Relaxed point defects in Cu3POSe3 (Cm)

Each is one defect in a periodic cell, named by the atoms that it adds and removes. Nearby atoms may have rearranged, and its site needn't be the most stable one. Unless it was free, the lattice is the bulk crystal's, which may come from another functional.

O in place of one P atom (Cu18O7P5Se18, charge -1), loosely relaxed in r2SCAN:
48
Lattice="4.1979 7.4543 4.9436 8.124 3.7272 -4.9116 -8.3052 3.7272 -4.9543" pbc="T T T"
O 2.166 7.338 -8.04
Cu -1.268 5.499 -7.089
Cu 2.883 8.783 -7.081
Cu 2.623 5.847 -7.015
Se -3.488 5.29 -6.304
Se 4.823 5.484 -5.999
Se 0.726 9.178 -5.79
Se 0.63 5.471 -5.656
Cu -4.244 7.189 -5.233
Cu 3.909 7.418 -5.075
P 4.673 3.734 -4.518
Cu -7.287 3.789 -4.405
P 0.455 7.402 -4.399
P 4.622 11.195 -4.391
O 3.431 3.75 -3.626
Se 6.718 3.726 -3.468
O -0.764 7.446 -3.494
Se -1.906 4.176 -3.389
O 7.61 7.439 -3.423
O 3.422 11.194 -3.447
Se -5.628 7.271 -3.328
Se 2.424 7.404 -3.252
Se 6.592 11.151 -3.258
Cu 2.715 2.207 -2.244
Cu 2.907 5.282 -2.16
Cu 2.865 9.567 -2.217
Cu 7.065 5.71 -2.146
Cu -1.316 9.041 -2.135
Cu -1.197 2.526 -2.029
Cu 6.958 9.113 -2.029
Cu -1.06 5.838 -1.94
Se 0.758 9.618 -1.163
Se 4.973 5.53 -0.993
Se 9.073 9.38 -0.954
Se 0.761 1.956 -0.896
Se -3.31 5.728 -0.917
Se 4.826 9.095 -0.929
Se -3.333 9.265 -0.868
Se 0.96 5.611 -0.742
O 0.109 11.228 -0.429
Cu -0.092 7.695 -0.185
Cu 8.136 7.448 -0.071
Cu 4.08 10.883 0.362
P 4.652 7.261 0.465
P 0.691 3.74 0.553
O 3.443 7.147 1.355
Se 6.56 7.424 1.637
Cu 3.044 5.615 2.716

O in place of one P atom (Cu18O7P5Se18, charge -3), loosely relaxed in r2SCAN:
48
Lattice="4.1979 7.4543 4.9436 8.124 3.7272 -4.9116 -8.3052 3.7272 -4.9543" pbc="T T T"
O 2.248 7.478 -8.035
Cu 3.349 6.099 -7.472
Cu 2.709 9.055 -7.128
Cu -1.587 5.913 -6.666
Se 0.698 5.714 -5.989
Se 4.94 5.473 -5.897
Se -3.595 5.31 -5.742
Se 0.659 9.264 -5.74
Cu 3.913 7.447 -5.21
Cu -6.924 3.492 -4.612
P 0.455 7.356 -4.498
P 4.644 11.055 -4.495
P 4.658 3.785 -4.405
O -0.719 7.268 -3.553
O 3.454 10.895 -3.584
O 3.401 3.831 -3.541
O 7.447 7.445 -3.525
Se -1.716 3.51 -3.45
Se 6.682 3.821 -3.446
Se 2.463 7.404 -3.392
Se 6.603 11.162 -3.357
Cu -1.341 5.693 -2.405
Cu -1.048 1.759 -2.125
Cu 2.886 2.337 -2.055
Cu 2.863 5.371 -2.114
Cu 6.971 5.761 -2.06
Cu 6.977 9.108 -2.115
Cu 2.799 9.5 -2.15
Cu -1.339 9.832 -1.538
Se 0.674 5.259 -1.177
Se -3.349 5.702 -1.163
Se 4.871 9.241 -0.977
Se 4.884 5.709 -0.884
Se -3.519 9.202 -0.937
Se 0.817 9.316 -0.895
Se 9.02 9.459 -0.907
Se 0.841 1.819 -0.789
Cu -0.033 7.262 -0.265
Cu 3.769 11.294 -0.348
Cu 4.032 3.685 -0.157
Cu 8.006 7.523 -0.138
P 0.539 3.649 0.467
P 4.668 7.503 0.501
O 0.852 10.121 0.894
O 3.443 7.459 1.421
Se 2.475 3.739 1.62
Se 6.6 7.705 1.673
Cu 2.863 5.846 2.629

O in place of one P atom (Cu18O7P5Se18, charge -2, atomic moments summing to 0.9 μB), loosely relaxed in r2SCAN:
48
Lattice="4.1979 7.4543 4.9436 8.124 3.7272 -4.9116 -8.3052 3.7272 -4.9543" pbc="T T T"
O 2.197 7.386 -8.024
Cu -1.257 5.493 -7.086
Cu 2.715 5.932 -6.955
Cu 2.849 8.835 -7.021
Se -3.482 5.277 -6.318
Se 4.876 5.503 -5.972
Se 0.664 5.493 -5.66
Se 0.72 9.203 -5.748
Cu -4.217 7.175 -5.226
Cu 3.897 7.433 -5.069
P 4.667 3.764 -4.5
Cu -7.268 3.7 -4.386
P 0.454 7.38 -4.399
P 4.647 11.183 -4.394
O 3.423 3.761 -3.605
O -0.773 7.398 -3.503
O 3.443 11.2 -3.453
Se 6.727 3.737 -3.437
Se -2.046 4.051 -3.41
O 7.637 7.43 -3.422
Se -5.607 7.279 -3.324
Se 2.425 7.417 -3.246
Se 6.604 11.195 -3.246
Cu 2.72 2.219 -2.242
Cu -1.334 8.999 -2.173
Cu 2.853 9.603 -2.211
Cu -1.081 2.534 -2.053
Cu 2.897 5.297 -2.137
Cu 7.08 5.748 -2.145
Cu -1.045 5.655 -2.027
Cu 6.954 9.151 -2.006
Se 0.729 9.603 -1.197
Se 4.976 5.535 -0.99
Se 0.802 1.934 -0.865
Se -3.28 5.721 -0.925
Se 4.817 9.123 -0.919
Se -3.337 9.25 -0.884
Se 9.077 9.392 -0.936
Se 0.931 5.599 -0.764
O 0.021 11.21 -0.505
Cu -0.091 7.676 -0.188
Cu 8.062 7.478 -0.098
Cu 4.012 10.923 0.325
P 4.638 7.273 0.457
P 0.717 3.728 0.552
O 3.423 7.152 1.34
Se 6.531 7.422 1.641
Cu 3.024 5.635 2.714

O in place of one P atom (Cu18O7P5Se18, charge -4, atomic moments summing to 0.9 μB), loosely relaxed in r2SCAN:
48
Lattice="4.1979 7.4543 4.9436 8.124 3.7272 -4.9116 -8.3052 3.7272 -4.9543" pbc="T T T"
O 2.162 7.523 -8.001
Cu 3.452 6.346 -7.431
Cu 2.728 9.068 -7.068
Cu -1.617 5.87 -6.627
Se 0.69 5.659 -6.061
Se 4.954 5.431 -5.902
Se -3.621 5.325 -5.676
Se 0.66 9.228 -5.689
Cu 3.967 7.449 -5.191
P 0.481 7.254 -4.519
P 4.64 11.035 -4.536
P 4.662 3.774 -4.392
O -3.219 2.982 -3.747
O 3.426 10.871 -3.661
O -0.695 7.136 -3.589
O 3.397 3.822 -3.544
O 7.473 7.425 -3.487
Se -1.538 3.48 -3.363
Se 6.67 3.779 -3.419
Se 2.492 7.283 -3.429
Se 6.59 11.203 -3.412
Cu -1.227 5.587 -2.342
Cu 2.656 9.502 -2.33
Cu 7.024 5.768 -2.095
Cu 6.917 9.23 -2.059
Cu -1.006 1.714 -1.985
Cu 2.894 2.357 -2.027
Cu 2.901 5.325 -2.047
Cu -1.479 9.775 -1.717
Se -3.28 5.676 -1.186
Se 0.671 9.352 -1.176
Se 4.743 9.207 -1.101
Se 0.761 5.326 -1.026
Se -3.593 9.186 -0.976
Se 4.944 5.715 -0.863
Se 8.986 9.439 -0.902
Se 0.895 1.793 -0.704
Cu 3.712 11.249 -0.433
Cu -0.073 7.37 -0.341
Cu 4.05 3.726 -0.137
Cu 7.985 7.492 -0.131
Cu -2.702 10.821 0.342
P 0.574 3.639 0.515
P 4.641 7.545 0.457
O 3.419 7.46 1.376
Se 6.545 7.783 1.64
Se 2.503 3.742 1.67
Cu 2.784 5.91 2.586

Se in place of one Cu atom (Cu17O6P6Se19, charge +1), loosely relaxed in r2SCAN:
48
Lattice="4.1979 7.4543 4.9436 8.124 3.7272 -4.9116 -8.3052 3.7272 -4.9543" pbc="T T T"
Cu 2.757 5.868 -7.07
Cu 2.859 8.959 -7.141
Se -1.133 9.261 -6.185
Se -3.407 5.487 -5.909
Se 4.791 5.469 -5.937
Se 0.674 5.839 -5.934
Se 1.257 9.362 -5.393
Cu 3.931 7.496 -5.161
P -3.589 3.724 -4.5
P 4.517 3.693 -4.53
P 4.598 11.205 -4.468
P 0.706 7.432 -4.295
O 7.333 7.662 -3.694
O 3.273 3.644 -3.643
O -4.821 3.71 -3.595
O 3.384 11.171 -3.539
O -0.517 7.476 -3.388
Se 6.392 3.655 -3.344
Se -1.639 3.781 -3.332
Se 6.54 11.239 -3.285
Se 2.672 7.279 -3.209
Cu 2.758 5.04 -2.253
Cu 6.936 9.077 -2.277
Cu -1.255 1.715 -2.166
Cu 2.836 12.748 -2.232
Cu 2.821 2.15 -2.066
Cu -1.125 5.851 -2.149
Cu -1.213 9.208 -2.138
Cu 2.937 9.458 -2.149
Se -3.226 5.742 -1.02
Se -3.323 9.247 -0.98
Se 0.845 9.42 -0.972
Se 8.962 9.444 -1.042
Se 0.737 1.97 -0.926
Se 0.875 5.508 -0.942
Se 4.937 9.249 -0.915
Se 4.65 5.65 -0.835
Cu 7.911 7.512 -0.326
Cu 4.04 11.272 -0.189
Cu -0.079 7.468 -0.133
Cu 12.139 11.184 -0.094
Cu 3.873 3.628 -0.046
P 0.485 3.774 0.449
P 4.631 7.507 0.536
O 3.417 7.506 1.459
Se 2.383 3.655 1.73
Se 6.624 7.533 1.655
Cu 2.973 5.798 2.756

Se in place of one P atom (Cu18O6P5Se19, charge +1), relaxed in r2SCAN:
48
Lattice="4.1979 7.4543 4.9436 8.124 3.7272 -4.9116 -8.3052 3.7272 -4.9543" pbc="T T T"
Cu 2.797 5.78 -6.958
Cu 2.774 9.155 -6.976
Se -3.312 5.618 -6.056
Se 0.684 5.672 -5.851
Se 4.855 5.529 -5.797
Se 0.681 9.227 -5.845
Cu 3.945 7.511 -4.942
P 0.396 7.444 -4.472
Se -3.878 3.708 -4.425
P 4.557 3.747 -4.449
P 4.671 11.188 -4.425
O -0.822 7.405 -3.558
O 3.322 3.755 -3.55
O 7.498 7.441 -3.492
O 3.455 11.188 -3.49
Se 6.516 3.818 -3.252
Se 2.367 7.381 -3.266
Se 6.643 11.186 -3.29
O -5.079 3.723 -3.153
Se -1.7 3.696 -3.237
Cu 2.987 9.449 -2.309
Cu 2.936 12.921 -2.306
Cu -1.173 1.644 -2.156
Cu 2.889 5.289 -2.151
Cu -1.189 5.773 -2.187
Cu -1.196 9.112 -2.184
Cu 2.914 2.126 -2.137
Cu 6.982 5.914 -2.101
Cu 7.002 9.097 -2.12
Se 0.899 9.274 -1.181
Se 0.807 5.395 -0.968
Se -3.274 9.184 -0.987
Se 0.828 1.903 -0.897
Se -3.265 5.713 -0.925
Se 4.887 5.759 -0.937
Se 4.913 9.252 -0.926
Se 9.042 9.444 -0.914
Cu -0.004 7.428 -0.186
Cu 4.06 3.739 -0.128
Cu 8.078 7.492 -0.127
Cu 12.25 11.098 -0.024
Cu 3.99 11.185 -0.033
P 0.59 3.689 0.497
P 4.656 7.486 0.499
O 3.433 7.467 1.414
Se 2.556 3.736 1.653
Se 6.606 7.481 1.661
Cu 2.991 5.841 2.784

Cu in place of one O atom (Cu19O5P6Se18, charge +1), relaxed in r2SCAN:
48
Lattice="4.1979 7.4543 4.9436 8.124 3.7272 -4.9116 -8.3052 3.7272 -4.9543" pbc="T T T"
Cu 2.758 5.982 -7.158
Cu -1.321 5.316 -7.033
Se 4.785 5.438 -5.897
Se 0.829 9.178 -5.94
Se -3.381 5.488 -5.81
Se 0.729 5.624 -5.817
Cu 3.918 7.48 -5.159
P 0.52 7.438 -4.478
Cu -6.134 3.437 -4.361
P 4.576 3.704 -4.413
P 4.586 11.171 -4.418
P -3.875 3.797 -4.326
O -0.705 7.456 -3.57
O 3.36 3.702 -3.494
O 7.509 7.471 -3.468
O 3.376 11.177 -3.494
Se 2.467 7.48 -3.302
Se 6.56 11.214 -3.269
Se -1.794 3.718 -3.233
Se 6.544 3.712 -3.233
Cu -5.281 4.911 -2.547
Cu -1.119 9.059 -2.226
Cu -1.231 1.621 -2.148
Cu 2.941 2.074 -2.103
Cu 2.913 5.404 -2.14
Cu -1.197 5.762 -2.114
Cu 7.057 5.809 -2.073
Cu 7.018 9.16 -2.074
Cu 2.829 9.557 -2.092
Se -3.358 5.766 -1.053
Se 0.822 1.988 -0.944
Se 0.84 5.486 -0.942
Se 4.944 5.72 -0.939
Se -3.225 9.249 -0.926
Se 4.907 9.233 -0.915
Se 9.057 9.393 -0.889
Se 0.784 9.474 -0.881
Cu -0.08 7.457 -0.153
Cu 4.054 3.767 -0.1
Cu 8.126 7.383 -0.145
Cu 3.843 11.142 -0.094
P 0.601 3.75 0.528
P 4.702 7.467 0.5
O 3.491 7.442 1.43
Se 2.565 3.664 1.69
Se 6.666 7.45 1.654
Cu 3.017 5.839 2.827
Cu 4.013 7.493 4.768

Cu in place of one O atom (Cu19O5P6Se18, charge -1), loosely relaxed in r2SCAN:
48
Lattice="4.1979 7.4543 4.9436 8.124 3.7272 -4.9116 -8.3052 3.7272 -4.9543" pbc="T T T"
Cu 2.549 8.616 -7.195
Cu 2.678 6.11 -7.062
Se -3.294 5.487 -6.036
Se 4.768 5.44 -5.922
Se 0.687 5.577 -5.706
Se 0.642 9.206 -5.734
Cu 3.779 7.484 -5.297
P -3.848 3.691 -4.726
P 4.652 3.755 -4.441
P 0.436 7.384 -4.394
P 4.7 11.177 -4.419
Cu -6.01 3.48 -4.172
O 3.413 3.741 -3.545
O -0.77 7.371 -3.457
O 7.513 7.465 -3.468
O 3.479 11.203 -3.499
Se -1.941 3.683 -3.344
Se 6.592 3.788 -3.251
Se 2.471 7.388 -3.349
Se 6.638 11.272 -3.227
Cu 2.949 2.18 -2.158
Cu -1.124 9.083 -2.227
Cu 3.022 9.507 -2.234
Cu 3.012 12.826 -2.177
Cu -1.245 1.694 -2.132
Cu 2.88 5.365 -2.116
Cu -1.309 5.68 -2.107
Cu 6.989 5.88 -2.056
Cu 7.069 9.174 -2.062
Se -3.452 5.812 -1.063
Se 0.942 9.384 -1.104
Se 0.818 2.033 -0.996
Se 0.772 5.466 -0.958
Se 4.894 5.676 -0.885
Se 4.952 9.216 -0.91
Se -3.137 9.291 -0.876
Se 9.116 9.387 -0.857
Cu -0.04 0.079 -0.102
Cu 4.008 3.66 -0.142
Cu -0.035 7.483 -0.136
Cu 8.057 7.489 -0.072
Cu 3.88 11.079 -0.035
P 0.608 3.743 0.527
P 4.668 7.443 0.52
O 3.449 7.425 1.441
Se 2.56 3.596 1.695
Se 6.594 7.497 1.721
Cu 3.099 5.767 2.861

Cu in place of one Se atom (Cu19O6P6Se17, charge +1), relaxed in r2SCAN:
48
Lattice="4.1979 7.4543 4.9436 8.124 3.7272 -4.9116 -8.3052 3.7272 -4.9543" pbc="T T T"
Cu -1.249 5.439 -7.096
Cu 2.822 5.885 -7.047
Cu 2.878 9.072 -7.019
Se -3.361 5.521 -5.915
Se 4.884 5.526 -5.915
Se 0.748 5.659 -5.842
Se 0.791 9.201 -5.814
Cu 3.96 7.484 -5.039
Cu 8.019 3.798 -4.686
P 4.539 3.815 -4.48
P -3.557 3.774 -4.427
P 0.523 7.407 -4.384
P 4.618 11.215 -4.347
O 3.276 3.768 -3.63
O -4.785 3.767 -3.517
O -0.678 7.435 -3.451
O 7.493 7.554 -3.514
O 3.392 11.198 -3.431
Se -1.608 3.769 -3.254
Se 2.497 7.406 -3.231
Se 6.575 11.188 -3.181
Se 6.335 3.938 -3.008
Cu 2.692 5.057 -2.266
Cu 7.253 5.973 -2.252
Cu -1.112 5.878 -2.052
Cu 2.973 9.514 -2.104
Cu 2.8 1.858 -2.011
Cu 7.048 9.09 -2.025
Cu -1.238 9.185 -1.937
Cu 5.031 5.507 -1.1
Se 0.716 1.96 -0.886
Se -3.236 5.751 -0.905
Se 4.956 9.054 -0.911
Se 0.88 9.47 -0.906
Se 0.928 5.58 -0.832
Se -3.355 9.312 -0.781
Se 9.121 9.45 -0.835
Cu 3.632 3.608 -0.335
Cu 8.156 7.458 -0.095
Cu -0.11 7.55 -0.074
Cu 4.075 11.07 -0.111
P 4.682 7.172 0.393
P 0.621 3.767 0.518
O 3.498 7.331 1.379
Se 6.618 7.352 1.629
Se 2.55 3.723 1.715
Cu 3.017 8.988 2.62
Cu 3.026 5.854 2.765

Cu in place of one Se atom (Cu19O6P6Se17, charge -1), loosely relaxed in r2SCAN:
48
Lattice="4.1979 7.4543 4.9436 8.124 3.7272 -4.9116 -8.3052 3.7272 -4.9543" pbc="T T T"
Cu 2.821 9.106 -7.192
Cu 2.897 5.735 -6.995
Cu -1.301 5.479 -6.938
Se 5.16 5.819 -6.291
Se -3.412 5.505 -5.898
Se 0.779 9.234 -5.897
Se 0.778 5.6 -5.753
Cu 3.888 7.365 -5.13
Cu -0.766 3.871 -4.98
P 0.558 7.467 -4.485
P -3.466 3.82 -4.4
P 4.648 11.175 -4.43
P 4.197 3.921 -4.257
O -4.788 3.865 -3.609
O -0.691 7.47 -3.593
O 7.468 7.419 -3.506
O 3.461 11.124 -3.483
Se 2.499 7.475 -3.292
Se 6.627 11.177 -3.307
O 3.139 3.489 -3.206
Se 6.405 3.737 -3.231
Cu -1.909 3.601 -2.841
Cu 2.805 5.342 -2.17
Cu -1.349 6.1 -2.195
Cu 2.866 1.844 -2.108
Cu 7.054 5.782 -2.145
Cu -1.242 9.028 -2.093
Cu 2.863 9.608 -2.059
Cu 6.877 9.241 -1.921
Se 0.646 5.329 -1.143
Se -3.316 5.681 -0.964
Se 4.894 5.759 -1.036
Se -3.346 9.202 -0.96
Se 0.788 9.467 -0.922
Se 0.925 1.818 -0.772
Se 8.915 9.521 -0.787
Se 4.808 9.379 -0.685
Cu -0.017 7.397 -0.227
Cu 8.091 7.468 -0.163
Cu 4.056 3.787 -0.095
Cu 12.1 11.093 -0.015
P 0.546 3.679 0.484
P 4.656 7.434 0.476
O 3.428 7.361 1.384
Se 2.51 3.812 1.631
Se 6.62 7.32 1.628
Cu 3.294 8.799 2.821
Cu 2.841 5.836 2.944

Cu in place of one P atom (Cu19O6P5Se18, charge -4), relaxed in r2SCAN:
48
Lattice="4.1979 7.4543 4.9436 8.124 3.7272 -4.9116 -8.3052 3.7272 -4.9543" pbc="T T T"
Cu 2.707 5.824 -7.15
Cu 2.824 9.035 -7
Cu -1.555 6.099 -6.883
Se 4.766 5.4 -6.124
Se -3.566 5.387 -6.036
Se 0.579 5.647 -5.997
Se 0.741 9.209 -5.761
Cu 3.98 7.431 -5.266
Cu -6.817 3.688 -4.62
Cu -4.109 3.554 -4.514
P 4.611 3.81 -4.504
P 0.529 7.317 -4.467
P 4.578 11.051 -4.429
O 3.352 3.8 -3.64
Se 6.675 3.968 -3.613
O -0.635 7.248 -3.522
O 7.601 7.45 -3.465
O 3.37 10.881 -3.543
Se -1.83 3.818 -3.422
Se 2.561 7.233 -3.437
Se 6.555 11.115 -3.326
O -5.55 3.761 -3.23
Cu 2.765 9.347 -2.3
Cu 2.763 2.35 -2.155
Cu -1.042 5.665 -2.204
Cu 2.933 5.25 -2.085
Cu 7.082 5.842 -2.132
Cu -1.197 2.24 -1.904
Cu 6.925 9.178 -1.929
Cu -1.412 9.656 -1.517
Se -3.197 5.711 -1.083
Se 4.77 9.177 -0.956
Se 0.8 9.301 -1.015
Se 0.81 1.875 -0.858
Se 0.909 5.453 -0.853
Se 5.003 5.684 -0.936
Se 9.048 9.399 -0.906
Se -3.576 9.276 -0.74
Cu 4.037 3.681 -0.26
Cu -0.227 7.395 -0.306
Cu 8.047 7.458 -0.108
Cu 4.078 11.159 0.004
P 0.689 3.676 0.522
P 4.695 7.405 0.504
O 3.481 7.266 1.396
Se 2.648 3.638 1.642
Se 6.601 7.591 1.686
Cu 2.926 5.753 2.664

Cu in place of one P atom (Cu19O6P5Se18, charge -3, atomic moments summing to 0.9 μB), relaxed in r2SCAN:
48
Lattice="4.1979 7.4543 4.9436 8.124 3.7272 -4.9116 -8.3052 3.7272 -4.9543" pbc="T T T"
Cu 2.723 5.868 -7.169
Cu 2.821 9.039 -6.999
Cu -1.533 6.03 -6.859
Se -3.588 5.357 -6.097
Se 4.766 5.393 -6.092
Se 0.613 5.641 -5.974
Se 0.732 9.204 -5.77
Cu 3.996 7.431 -5.245
Cu -6.849 3.662 -4.626
Cu -4.07 3.588 -4.518
P 4.602 3.787 -4.486
P 0.521 7.328 -4.461
P 4.598 11.063 -4.433
O 3.343 3.788 -3.622
Se 6.653 3.93 -3.556
O -0.644 7.259 -3.516
O 7.594 7.466 -3.454
O 3.395 10.903 -3.538
Se -1.8 3.811 -3.416
Se 2.55 7.258 -3.425
O -5.519 3.785 -3.28
Se 6.571 11.133 -3.317
Cu 2.784 9.366 -2.315
Cu 2.718 2.357 -2.183
Cu -1.05 5.678 -2.194
Cu 2.935 5.264 -2.097
Cu 7.072 5.843 -2.139
Cu -1.205 2.216 -1.9
Cu 6.928 9.177 -1.94
Cu -1.409 9.627 -1.569
Se -3.199 5.714 -1.076
Se 4.775 9.147 -0.97
Se 0.815 9.352 -1.041
Se 0.906 5.462 -0.864
Se 4.993 5.645 -0.931
Se 9.039 9.392 -0.887
Se 0.798 1.894 -0.836
Se -3.567 9.267 -0.778
Cu -0.156 7.437 -0.255
Cu 4.043 3.635 -0.248
Cu 8.041 7.446 -0.097
Cu 4.087 11.131 -0.011
P 0.683 3.697 0.535
P 4.67 7.383 0.495
O 3.453 7.274 1.385
Se 2.644 3.653 1.649
Se 6.57 7.591 1.677
Cu 2.885 5.782 2.664

P in place of one O atom (Cu18O5P7Se18, charge +1), loosely relaxed in r2SCAN:
48
Lattice="4.1979 7.4543 4.9436 8.124 3.7272 -4.9116 -8.3052 3.7272 -4.9543" pbc="T T T"
Cu -1.259 5.389 -7.102
Cu 2.807 5.644 -7.137
Cu 2.66 9.186 -7.037
Se -3.411 5.467 -6.077
Se 4.841 5.429 -5.893
Se 0.708 5.624 -5.786
Se 0.629 9.253 -5.776
Cu 3.862 7.404 -5.141
Cu -7.541 3.711 -4.654
P -3.79 3.736 -4.618
P 4.699 3.73 -4.422
P 0.454 7.431 -4.425
P 4.579 11.131 -4.429
P -5.576 3.702 -3.473
O 3.503 3.756 -3.48
O -0.782 7.436 -3.526
O 7.434 7.44 -3.505
O 3.373 11.155 -3.497
Se 6.729 3.748 -3.368
Se -1.871 3.774 -3.329
Se 2.436 7.439 -3.308
Se 6.55 11.008 -3.288
Cu -1.298 5.826 -2.214
Cu -1.317 9.038 -2.166
Cu 2.884 9.534 -2.162
Cu 2.791 2.234 -2.137
Cu 2.871 5.387 -2.098
Cu 6.956 5.815 -2.117
Cu 6.987 8.992 -2.033
Se 0.774 9.397 -1.054
Se 0.709 2.018 -0.994
Se 0.72 5.482 -1.012
Se -3.374 5.69 -0.996
Se -3.378 9.163 -0.957
Se 4.899 5.683 -0.891
Se 4.873 9.201 -0.888
Se 9.06 9.411 -0.889
Cu 3.983 3.66 -0.188
Cu -0.134 7.476 -0.171
Cu 3.858 11.151 -0.108
Cu 8.053 7.518 -0.034
P 0.501 3.747 0.456
P 4.638 7.447 0.533
O 3.415 7.444 1.46
Se 2.477 3.776 1.578
Se 6.557 7.488 1.727
Cu 2.948 5.816 2.727
Cu 2.937 9.171 2.659

P in place of one O atom (Cu18O5P7Se18, charge -1), loosely relaxed in r2SCAN:
48
Lattice="4.1979 7.4543 4.9436 8.124 3.7272 -4.9116 -8.3052 3.7272 -4.9543" pbc="T T T"
Cu -1.258 5.425 -7.022
Cu 2.839 5.69 -6.985
Cu 2.786 9.209 -7.038
Se -3.405 5.465 -6.005
Se 4.897 5.46 -5.842
Se 0.696 9.251 -5.775
Se 0.734 5.605 -5.737
Cu 3.859 7.435 -5.135
Cu -7.455 3.713 -4.65
P -3.834 3.735 -4.536
P 4.754 3.732 -4.405
P 0.481 7.434 -4.42
P 4.634 11.183 -4.422
O 3.552 3.748 -3.466
O -0.755 7.436 -3.526
O 7.47 7.43 -3.539
O 3.424 11.188 -3.491
P -5.575 3.706 -3.415
Se 6.787 3.716 -3.347
Se -1.867 3.781 -3.333
Se 2.456 7.456 -3.288
Se 6.595 11.091 -3.263
Cu -1.263 5.842 -2.178
Cu 2.902 9.58 -2.158
Cu 2.821 2.199 -2.109
Cu 2.899 5.383 -2.118
Cu 7.03 5.773 -2.116
Cu 7.024 9.002 -2.087
Cu -1.284 9.079 -2.114
Se 0.722 1.971 -1.021
Se 0.773 5.473 -1.007
Se -3.382 9.171 -1.009
Se 0.797 9.432 -1.026
Se -3.315 5.72 -0.935
Se 4.938 5.679 -0.925
Se 4.915 9.213 -0.925
Se 9.068 9.416 -0.889
Cu 4.009 3.681 -0.165
Cu -0.091 7.475 -0.171
Cu 8.052 7.495 -0.085
Cu 3.848 11.116 -0.114
P 0.547 3.716 0.429
P 4.684 7.448 0.49
O 3.445 7.458 1.393
Se 2.493 3.786 1.591
Se 6.587 7.483 1.702
Cu 2.954 9.187 2.627
Cu 2.933 5.863 2.684

P in place of one O atom (Cu18O5P7Se18, charge -3), loosely relaxed in r2SCAN:
48
Lattice="4.1979 7.4543 4.9436 8.124 3.7272 -4.9116 -8.3052 3.7272 -4.9543" pbc="T T T"
Se -1.273 7.442 -8.361
Cu 2.78 9.211 -7.087
Cu 2.846 5.725 -7.033
Cu -1.232 5.659 -6.881
Se -3.438 5.464 -6.085
Se 4.764 5.361 -5.73
Se 0.796 5.591 -5.706
Se 0.805 9.318 -5.655
Cu 3.925 7.437 -5.147
Cu -7.403 3.706 -4.654
P -3.792 3.754 -4.547
P 4.623 11.17 -4.461
P 0.536 7.422 -4.425
P 4.204 3.76 -4.02
O 2.647 3.697 -3.741
P -5.538 3.718 -3.482
O -0.708 7.418 -3.538
O 7.474 7.486 -3.549
O 3.411 11.125 -3.55
Se -1.752 3.731 -3.355
Se 2.489 7.44 -3.294
Se 6.575 11.096 -3.279
Cu 2.873 5.231 -2.27
Cu -1.385 1.674 -2.19
Cu 2.773 2.235 -2.217
Cu -1.211 5.801 -2.196
Cu 2.869 9.609 -2.212
Cu 7.052 9.034 -2.089
Cu -1.292 9.084 -2.125
Cu 7.108 5.509 -1.945
Se -3.404 9.161 -1.057
Se 0.693 1.983 -1.037
Se 0.815 5.5 -0.985
Se 4.909 5.639 -1.044
Se -3.293 5.71 -0.991
Se 4.869 9.149 -0.997
Se 0.795 9.43 -1.044
Se 8.942 9.504 -0.76
Cu 3.96 3.676 -0.224
Cu -0.116 7.483 -0.184
Cu 7.988 7.509 -0.127
Cu 3.936 11.083 -0.138
P 0.54 3.722 0.426
P 4.596 7.403 0.449
O 3.369 7.417 1.362
Se 2.494 3.817 1.577
Se 6.515 7.446 1.646
Cu 2.788 5.892 2.814

P in place of one O atom (Cu18O5P7Se18, charge -2, atomic moments summing to 0.7 μB), loosely relaxed in r2SCAN:
48
Lattice="4.1979 7.4543 4.9436 8.124 3.7272 -4.9116 -8.3052 3.7272 -4.9543" pbc="T T T"
Se -1.289 7.429 -8.274
Cu 2.778 9.209 -7.079
Cu 2.804 5.713 -7.024
Cu -1.226 5.621 -6.816
Se -3.45 5.459 -6.08
Se 4.796 5.4 -5.807
Se 0.809 5.578 -5.653
Se 0.811 9.31 -5.642
Cu 3.912 7.436 -5.115
Cu -7.446 3.717 -4.669
P -3.837 3.745 -4.551
P 4.602 11.166 -4.457
P 0.545 7.434 -4.389
P 4.459 3.714 -4.246
O 3.013 3.735 -3.651
O 7.446 7.492 -3.58
P -5.583 3.716 -3.46
O -0.708 7.428 -3.519
O 3.392 11.123 -3.545
Se -1.835 3.757 -3.359
Se 2.5 7.449 -3.263
Se 6.554 11.099 -3.288
Cu 2.759 2.211 -2.198
Cu 2.875 5.268 -2.204
Cu -1.233 5.816 -2.193
Cu 6.968 9 -2.154
Cu 2.866 9.614 -2.194
Cu -1.309 9.08 -2.107
Cu 7.097 5.518 -1.885
Se 0.681 1.979 -1.05
Se 0.792 5.492 -1.003
Se 4.907 5.649 -0.994
Se -3.308 5.711 -0.983
Se -3.43 9.164 -1.045
Se 4.872 9.179 -0.955
Se 0.782 9.431 -1.034
Se 8.934 9.465 -0.897
Cu 3.94 3.667 -0.236
Cu -0.123 7.478 -0.186
Cu 3.84 11.098 -0.173
Cu 7.969 7.508 -0.141
P 0.523 3.726 0.41
P 4.61 7.42 0.47
O 3.375 7.431 1.376
Se 2.476 3.787 1.566
Se 6.529 7.453 1.663
Cu 2.829 5.856 2.731
Cu 2.854 9.153 2.686
